Relaxed structures: amorphous Si63Al25Ca12 oxynitride with 36% N

A learned potential made each cell by melting and quenching, and DFT then relaxed it at 0 K.

A cell of the glass, with its volume free (Al10Ca5N22O39Si26), relaxed in r2SCAN+rVV10:
102
Lattice="10.7294 0 0 0 10.7294 0 0 0 10.7294" pbc="T T T"
N 1.209 8.836 0.037
O 8.776 1.388 0.214
Si 0.045 7.625 0.227
Si 8.232 8.872 0.291
Si 3.106 1.327 0.762
Si 7.249 1.526 0.878
O 3.444 10.456 0.885
Si 7.698 4.583 1.073
Si 5.923 7.062 1.106
Ca 0.191 0.244 1.182
O 3.234 4.647 1.161
N 4.319 7.63 1.309
N 6.946 8.426 1.324
O 7.162 3.09 1.367
Si 10.627 5.528 1.363
O 9.214 9.524 1.392
O 4.425 2.023 1.647
O 9.211 4.686 1.625
O 6.71 5.698 1.817
N 10.355 7.156 1.826
Al 3.687 9.174 2.011
N 7.024 0.476 2.222
O 2.079 1.49 2.206
O 0.984 4.737 2.3
Si 2.63 4.94 2.601
Si 6.678 9.575 2.588
Al 9.537 8.414 2.892
Si 4.609 2.416 3.197
O 5.088 9.547 3.155
O 8.952 2.141 3.533
O 3.547 3.617 3.54
O 10.601 9.708 3.459
Si 2.266 1.023 3.707
O 7.734 8.965 3.737
Al 7.373 1.423 3.794
O 6.09 2.686 3.753
N 2.469 9.982 3.787
N 2.837 5.994 3.856
O 3.91 1.204 4.217
Ca 7.722 4.647 4.241
O 9.48 7.411 4.434
Si 10.143 2.612 4.545
N 1.016 1.769 4.582
O 10.012 4.206 4.642
Si 0.986 9.493 4.567
Al 4.127 9.974 4.727
Ca 0.701 5.92 4.883
Al 3.628 4.808 4.991
Si 8.087 7.907 5.143
N 7.089 6.597 5.306
O 1.303 8.085 5.38
N 7.258 0.77 5.534
O 5.505 9.465 5.686
N 5.224 4.723 5.885
N 9.793 1.881 6.085
O 2.411 4.305 6.122
Si 0.649 1.271 6.231
N 0.752 10.267 6.162
Si 6.904 10.043 6.271
O 7.529 3.235 6.356
O 3.292 9.386 6.423
Si 6.005 6.188 6.507
N 8.135 8.944 6.486
Si 8.208 1.731 6.575
Si 1.723 8.945 6.785
Si 6.101 3.794 7.003
O 5.074 7.288 7.221
N 1.431 2.154 7.45
Si 1.643 3.84 7.452
O 0.559 5.16 7.541
Al 4.665 8.94 7.479
N 6.717 5.213 7.847
O 5.466 2.538 7.86
O 6.021 10.232 7.864
N 1.365 7.961 8.131
Ca 9.705 9.414 8.131
N 8.151 1.092 8.181
O 2.065 10.418 8.54
Ca 9.244 5.117 8.556
O 2.263 4.158 8.935
Al 1.438 6.071 8.904
Si 6.921 0.271 9.031
Al 1.459 1.242 9.032
O 9.746 3.159 9.134
O 10.487 0.568 9.247
O 3.79 8.803 9.151
Si 2.075 9.026 9.348
Si 9.312 1.684 9.384
Si 5.157 2.491 9.511
Si 6.255 5.319 9.481
O 3.055 6.292 9.643
O 7.694 9.794 9.793
O 3.73 1.865 9.933
N 5.148 4.119 9.92
N 5.896 6.809 10.133
O 9.284 7.962 10.114
N 6.275 1.339 10.173
Al 3.412 4.624 10.195
O 7.707 4.9 10.223
Al 4.188 7.454 10.211
N 0.298 5.972 10.413
O 1.608 1.54 10.727

A cell of the glass, with its volume free (Al10Ca5N22O39Si26), relaxed in r2SCAN+rVV10:
102
Lattice="10.6253 0 0 0 10.6253 0 0 0 10.6253" pbc="T T T"
N 10.409 4.136 0.052
Si 1.297 3.307 0.155
Si 3.43 5.642 0.237
O 5.597 8.389 0.217
O 5.118 5.45 0.256
O 7.789 5.053 0.358
Si 4.034 8.393 0.598
O 8.161 8.468 0.57
N 6.59 0.46 0.747
N 8.158 2.656 0.676
Al 9.871 9.387 0.666
N 2.653 4.199 0.844
N 1.059 9.305 0.779
O 1.075 1.919 0.995
Si 9.01 4.176 1.121
Si 6.327 4.893 1.167
N 3.219 7.006 1.174
Si 7.409 9.724 1.54
Si 6.926 2.007 1.744
N 5.868 3.405 1.937
N 3.771 9.554 1.857
N 8.994 10.285 1.924
Si 2.04 9.539 2.104
O 6.587 6.073 2.246
Si 1.1 1.718 2.617
Si 2.512 4.193 2.598
N 9.105 4.962 2.722
O 1.307 5.323 2.778
N 6.559 9.284 2.902
O 1.659 0.217 3.004
Si 8.966 0.753 3.169
N 10.164 1.936 3.227
O 3.803 5.06 3.18
Al 3.144 6.831 3.188
O 1.773 8.309 3.173
Si 4.885 9.162 3.186
N 7.422 1.541 3.3
N 2.248 2.731 3.273
Si 7.64 5.769 3.46
Al 5.287 4.031 3.668
Si 10.543 5.306 3.684
O 4.586 7.659 3.653
O 10.463 6.873 4.134
O 7.97 7.121 4.268
Al 7.629 8.845 4.333
O 6.688 4.831 4.399
O 4.507 10.114 4.509
Si 1.063 7.815 4.591
N 8.816 10.43 4.703
Ca 3.045 1.333 4.927
Al 10.34 2.535 4.962
O 4.547 3.156 4.964
N 0.175 4.293 5.019
O 2.369 6.925 4.962
Al 7.427 1.254 5.155
O 0.501 9.043 5.497
O 6.506 8.744 5.702
Si 10.281 10.466 5.718
N 0.672 1.19 5.767
O 8.679 2.462 5.823
Si 5.282 9.784 6.004
N 6.073 0.665 6.285
Si 0.947 4.777 6.424
Al 4.193 3.942 6.491
O 2.533 4.553 6.491
O 8.433 5.092 6.537
Ca 6.88 6.575 6.452
O 0.607 6.361 6.757
Si 8.093 3.615 6.916
O 6.564 3.06 6.979
O 5.007 5.364 7.149
N 4.122 9.212 7.081
Ca 3.086 6.936 7.193
O 9.525 10.568 7.227
Si 5.699 1.708 7.568
O 4.237 2.521 7.579
O 9.22 8.069 7.633
O 0.334 4.01 7.757
Si 10.51 7.133 7.987
Ca 0.579 1.531 8.083
Si 8.927 9.537 8.332
Si 3.727 10.005 8.489
N 8.675 3.469 8.585
O 1.149 7.924 8.582
O 2.167 10.595 8.603
O 6.59 6.634 8.846
O 7.085 1.542 8.913
Al 5.366 5.378 8.927
N 7.357 9.544 8.934
N 4.938 0.513 8.955
Si 9.976 4.465 9.009
O 9.883 6.074 9.024
O 3.505 5.686 9.228
O 1.857 2.8 9.385
O 6.028 3.703 9.503
O 10.053 9.786 9.534
Al 1.431 9.296 9.636
Si 6.46 0.174 9.677
Si 7.506 2.981 9.696
O 3.356 8.898 9.763
Ca 3.962 2.506 9.928
Al 6.977 7.955 9.877

A cell of the glass, with its volume free (Al10Ca5N22O39Si26), relaxed in r2SCAN+rVV10:
102
Lattice="11.0875 0 0 0 11.0875 0 0 0 11.0875" pbc="T T T"
Si 1.295 10.906 0.114
Ca 4.338 1.419 0.406
O 4.576 10.25 0.414
N 8.66 0.657 0.577
Si 10.087 1.498 0.715
Si 1.79 7.908 0.844
O 3.991 3.861 1.019
N 2.011 9.588 0.962
O 0.315 0.651 1.173
N 7.591 9.564 1.264
Al 4.996 6.805 1.385
O 3.308 7.446 1.396
O 9.966 2.842 1.613
Ca 0.666 4.948 1.573
Al 3.728 9.328 1.816
O 7.054 6.777 1.864
O 0.747 7.205 1.854
Al 7.59 0.225 1.976
O 6.242 1.379 2.075
O 5.308 8.41 2.107
Si 6.942 8.449 2.318
Si 3.935 4.249 2.644
N 7.455 3.87 2.713
O 5.14 5.506 2.738
Si 7.008 5.484 2.934
Si 6.361 2.621 3.139
N 2.4 4.282 3.143
Al 9.393 3.463 3.153
O 4.795 3.073 3.419
O 8.366 0.223 3.517
O 10.848 4.372 3.554
O 3.389 9.722 3.568
N 7.257 8.728 3.916
Ca 0.89 8.022 4.059
O 7.886 6.01 4.158
Si 1.225 4.402 4.386
O 9.297 2.403 4.513
O 6.713 1.982 4.601
Al 8.413 9.877 4.648
Si 8.185 1.314 4.784
O 10.105 9.344 4.805
N 1.356 5.908 5.098
Al 7.392 7.399 5.139
Si 3.409 9.881 5.203
O 1.386 3.053 5.436
Ca 3.684 2.352 5.557
O 1.728 9.832 5.63
O 8.232 0.141 5.894
N 4.154 0.101 5.957
N 6.076 6.487 5.988
Si 4.516 6.903 5.98
N 3.92 8.416 6.007
O 10.819 7.424 6.347
O 8.338 8.388 6.315
Si 9.923 8.735 6.324
Si 0.529 6.008 6.529
O 10.521 4.792 6.576
O 3.554 5.723 6.571
Al 0.576 2.244 6.835
O 7.963 4.227 6.766
O 9.882 2.298 7.056
Si 1.179 10.133 7.199
Si 9.41 3.866 7.266
Al 6.731 5.301 7.266
Si 4.734 0.434 7.536
N 1.372 0.691 7.509
N 10.508 9.855 7.481
N 6.148 1.429 7.786
N 5.313 4.259 7.771
Al 3.705 8.69 7.88
Ca 8.303 0.714 8.075
N 3.72 1.864 8.128
Si 4.041 5.331 8.087
N 1.253 6.097 8.083
N 1.908 8.884 8.183
Si 5.231 2.684 8.446
N 1.091 3.025 8.519
O 4.473 7.001 8.535
N 4.653 10.095 8.571
O 7.02 6.344 8.683
Si 2.153 1.534 8.816
O 9.538 4.021 8.895
Si 1.139 7.551 8.944
Al 1.599 4.722 9.201
Si 10.338 9.454 9.16
O 10.643 7.877 9.28
N 3.336 4.722 9.498
Si 10.808 3.274 9.582
Si 5.853 6.871 9.622
O 8.804 9.781 9.601
O 5.332 3.03 10.128
Si 5.361 9.901 10.1
O 0.189 10.289 10.133
O 6.671 10.888 10.144
O 10.323 1.912 10.224
O 5.919 8.359 10.238
N 2.294 0.938 10.391
O 1.757 7.231 10.432
O 0.456 4.391 10.537
Si 4.551 4.42 10.646
N 5.371 5.87 10.912
Si 8.038 10.364 10.929

A cell of the glass, with its volume free (Al11Ca5N21O38Si24), relaxed in r2SCAN+rVV10:
99
Lattice="10.6043 0 0 0 10.6043 0 0 0 10.6043" pbc="T T T"
O 4.175 3.138 0.14
N 7.809 10.338 0.444
Ca 5.776 5.258 0.61
Al 3.684 9.283 0.575
N 0.223 0.767 0.661
N 2.77 0.773 0.928
N 7.824 3.232 0.946
O 10.493 5.21 0.867
Ca 9.224 7.083 0.855
N 1.681 3.51 1.229
Si 3.104 2.588 1.305
O 2.705 6.135 1.325
Si 1.294 0.424 1.991
O 5.885 0.654 1.983
N 7.07 6.666 2.042
O 3.899 8.329 2.075
Si 7.381 10.575 2.087
Si 8.71 2.563 2.155
Al 0.536 4.421 2.394
Si 3.55 6.713 2.602
O 3.862 2.491 2.735
O 1.474 9.578 2.651
N 8.452 1.07 2.858
O 9.822 3.375 2.883
N 4.68 5.53 2.949
O 7.284 9.301 3.076
Al 4.736 1.039 3.238
O 1.31 1.528 3.159
Si 7.736 7.727 3.216
Si 6.22 5.962 3.35
N 9.348 7.5 3.385
O 0.804 5.693 3.487
Al 2.792 8.921 3.619
O 2.812 7.21 3.939
O 6.939 4.633 3.993
O 3.966 10.239 3.967
Si 10.295 6.504 4.333
O 5.644 1.761 4.513
O 6.663 7.194 4.465
Al 9.003 1.005 4.639
Si 1.29 1.722 4.809
O 1.05 3.384 4.921
Ca 3.719 3.521 4.981
O 8.049 2.667 5.055
O 10.585 0.862 5.205
Si 7.987 4.356 5.18
N 9.479 5.094 5.164
N 2.721 1.547 5.601
Si 6.782 1.7 5.617
N 0.376 7.331 5.685
O 2.571 8.999 5.665
Al 3.415 10.551 5.685
N 7.776 0.332 5.896
Si 0.02 4.109 5.983
Ca 6.421 8.648 6.16
Si 1.905 7.715 6.486
O 7.18 4.539 6.588
O 4.81 10.308 6.711
O 9.907 2.984 6.859
N 6.025 2.173 7.042
O 0.876 4.979 7.015
O 8.847 8.916 7.019
Si 10.059 7.744 7.102
N 3.094 6.536 7.166
Si 8.362 10.435 7.493
O 3.223 3.915 7.655
O 6.212 6.998 7.702
Si 5.485 0.693 7.801
Si 6.637 3.593 7.801
Si 2.217 5.2 7.827
O 9.194 6.597 7.836
N 0.925 8.201 7.853
Al 4.749 6.15 8.122
Al 9.476 2.356 8.37
N 6.799 10.312 8.4
N 9.428 0.568 8.57
O 5.522 4.494 8.569
Al 7.685 6.725 8.655
O 4.518 1.348 8.92
N 7.794 3.037 8.884
Al 3.557 2.848 9.02
O 1.677 10.423 9.114
O 1.868 2.387 9.419
Si 1.176 8.869 9.363
N 1.82 5.36 9.518
O 10.099 3.538 9.728
O 4.323 6.371 9.841
O 7.523 8.035 9.811
Si 6.774 9.453 9.944
O 7.951 5.497 9.979
Si 1.579 0.99 10.206
Si 8.456 3.956 10.152
O 10.326 8.837 10.16
N 2.456 8.229 10.253
Al 9.542 10.447 10.297
Si 2.772 6.566 10.366
O 5.235 9.534 10.425
Si 0.881 4.28 10.506
Ca 6.189 1.725 10.576

A cell of the glass, with its volume free (Al10Ca5N22O39Si26), relaxed in r2SCAN+rVV10:
102
Lattice="10.6433 0 0 0 10.6433 0 0 0 10.6433" pbc="T T T"
O 6.49 4.942 0.028
O 4.226 3.721 0.214
Si 8.004 5.498 0.165
O 1.303 4.939 0.297
N 9.033 4.149 0.375
Al 7.81 2.682 0.716
O 10.206 8.045 0.692
Si 10.637 4.274 1.016
Si 5.464 4.234 1.136
O 2.657 9.339 1.075
N 7.871 6.725 1.304
Si 3.193 0.259 1.368
O 0.554 2.832 1.495
Si 9.095 10.629 1.544
N 4.934 0.019 1.721
N 6.275 2.915 1.692
O 8.21 9.257 1.806
Si 9.045 7.846 1.851
N 8.28 1.38 2.125
Ca 1.536 7.108 2.093
O 10.492 5.291 2.263
N 5.13 5.459 2.279
O 5.841 7.997 2.393
Al 6.15 1.333 2.488
Si 6.539 6.493 2.514
O 10.327 10.399 2.512
N 2.255 0.974 2.573
Si 1.554 2.499 2.724
Si 5.313 9.43 2.914
O 2.659 3.567 3.177
N 9.82 7.508 3.384
Al 0.941 0.164 3.597
Al 3.896 4.798 3.56
O 6.669 10.129 3.607
Si 8.928 1.888 3.682
Al 9.483 5.596 3.67
N 7.625 5.932 3.726
N 1.502 9.004 3.845
O 2.62 6.026 3.948
N 0.096 2.056 3.992
O 8.297 3.377 4.003
N 4.263 9.337 4.185
O 5.754 1.556 4.257
O 5.199 4.094 4.645
Al 6.994 4.492 4.576
Si 0.192 8.223 4.566
Si 2.778 9.444 4.841
N 0.108 4.812 4.94
Ca 8.004 8.544 4.863
N 8.357 0.816 4.96
Si 6.649 0.409 5.079
O 5.985 7.373 5.104
Si 1.584 5.698 5.206
O 1.922 0.283 5.344
Si 0.073 3.176 5.392
Al 5.291 2.629 5.625
O 0.921 7.149 5.61
O 10.019 9.154 5.585
Al 4.901 8.606 5.853
O 3.848 1.919 6.093
O 6.197 9.868 6.115
O 2.617 4.986 6.264
O 6.925 5.031 6.293
O 3.144 8.84 6.328
Si 2.38 1.473 6.431
O 9.372 2.903 6.375
Si 6.415 6.536 6.431
Si 8.397 1.577 6.508
N 1.308 2.777 6.492
N 6.718 1.93 6.655
O 7.723 7.357 7.08
Ca 0.971 9.298 7.207
O 5.123 7.15 7.266
Si 1.97 4.063 7.513
O 8.933 0.608 7.722
O 2.393 0.68 7.878
Ca 9.594 4.21 8.423
N 1.044 5.201 8.361
Al 6.235 2.189 8.47
O 5.569 3.801 8.467
N 2.986 3.158 8.611
Si 7.905 7.53 8.695
O 4.855 1.128 8.888
O 9.153 8.518 8.906
Si 3.256 1.501 9.036
Al 4.742 7.255 8.981
O 10.232 2.306 9.236
Si 9.104 1.2 9.304
Si 4.223 4.166 9.275
N 3.688 5.768 9.277
O 8.377 6.073 9.293
O 6.462 7.926 9.371
N 1.062 9.331 9.41
O 3.893 8.737 9.475
N 7.527 1.773 9.735
Si 1.975 5.748 9.664
Si 10.197 9.125 10.046
Ca 5.88 10.123 10.107
Si 2.404 8.758 10.185
O 2.005 7.194 10.496
N 9.408 10.584 10.503
O 2.951 0.986 10.55

A cell of the glass, with its volume free (Al10Ca5N22O39Si26), relaxed in r2SCAN+rVV10:
102
Lattice="10.7924 0 0 0 10.7924 0 0 0 10.7924" pbc="T T T"
N 5.469 5.083 0.034
Si 5.619 3.308 0.301
N 2.79 4.56 0.332
Si 2.579 2.835 0.378
O 8.278 5.067 0.423
N 5.722 10.594 0.393
Si 7.509 0.159 0.549
N 0.306 5.754 0.534
O 6.949 7.319 0.501
Si 8.494 7.945 0.548
N 4.204 2.273 0.691
N 0.844 8.927 0.741
N 8.601 9.578 0.77
N 10.562 0.815 0.903
Si 2.564 9.235 0.925
Si 9.591 5.568 1.31
Si 10.337 9.957 1.26
Si 4.578 0.748 1.44
Si 1.538 4.967 1.402
O 6.473 3.287 1.693
O 1.512 3.202 1.78
O 9.136 7.101 1.812
O 3.209 7.933 1.796
N 3.167 10.576 1.882
N 7.76 0.99 2.05
Ca 5.425 7.588 2.295
Al 9.536 1.187 2.386
O 9.854 4.441 2.398
Si 6.718 2.123 2.809
O 1.858 5.718 2.797
N 5.261 1.189 2.981
N 9.986 10.12 2.967
Al 2.322 7.316 3.243
Al 0.968 2.412 3.317
O 5.877 9.385 3.465
Si 2.63 10.355 3.496
N 9.978 2.275 3.773
Al 8.942 3.955 3.811
N 1.656 8.955 3.818
O 8.115 5.48 3.922
N 1.428 0.658 4.038
Ca 7.982 9.871 3.995
Si 0.331 10.013 4.163
Si 5.317 10.739 4.168
N 7.357 2.765 4.257
O 5.917 6.504 4.521
O 1.907 3.124 4.577
O 3.438 7.134 4.66
O 3.773 10.513 4.668
Si 7.511 6.417 5.007
O 8.311 7.888 5.01
O 3.934 4.659 5.304
Si 4.534 6.162 5.366
N 6.295 0.433 5.504
O 9.92 4.179 5.53
Al 9.787 2.396 5.613
Al 2.032 1.301 5.737
N 0.027 6.909 5.743
Si 6.922 2.062 5.755
Si 2.621 3.864 5.826
N 10.36 9.713 5.785
Si 9.669 8.084 6.026
Ca 1.943 8.279 6.17
O 0.318 1.568 6.345
Si 10.757 5.359 6.385
O 5.799 8.867 6.442
O 8.411 1.879 6.632
O 3.003 2.478 6.613
O 1.508 4.802 6.57
O 7.65 5.878 6.552
O 5.88 2.716 6.741
O 1.865 10.591 6.802
O 4.971 6.324 6.912
Si 6.192 10.313 7.008
Si 0.26 0.046 7.069
O 8.972 7.896 7.503
O 7.65 10.32 7.619
Al 5.148 7.872 7.674
O 3.453 8.307 7.728
O 9.895 5.406 7.834
Ca 6.027 4.435 7.938
Si 8.577 6.369 7.887
O 5.135 10.749 8.308
Al 8.589 0.686 8.428
N 10.373 0.298 8.566
Ca 4.06 2.067 8.58
O 3.925 4.361 8.693
O 7.404 6.023 8.991
O 1.286 7.745 9.028
Si 2.846 8.068 9.191
O 5.75 8.463 9.215
O 6.104 2.827 9.66
O 3.611 6.795 9.837
Si 5.041 9.818 9.761
N 1.953 1.967 9.923
O 7.988 0.932 10.017
Al 0.439 1.079 10.028
Si 3.875 5.224 10.031
O 9.384 7.483 10.068
N 3.364 9.393 10.185
Al 0.317 7.398 10.446
Si 6.988 5.811 10.594
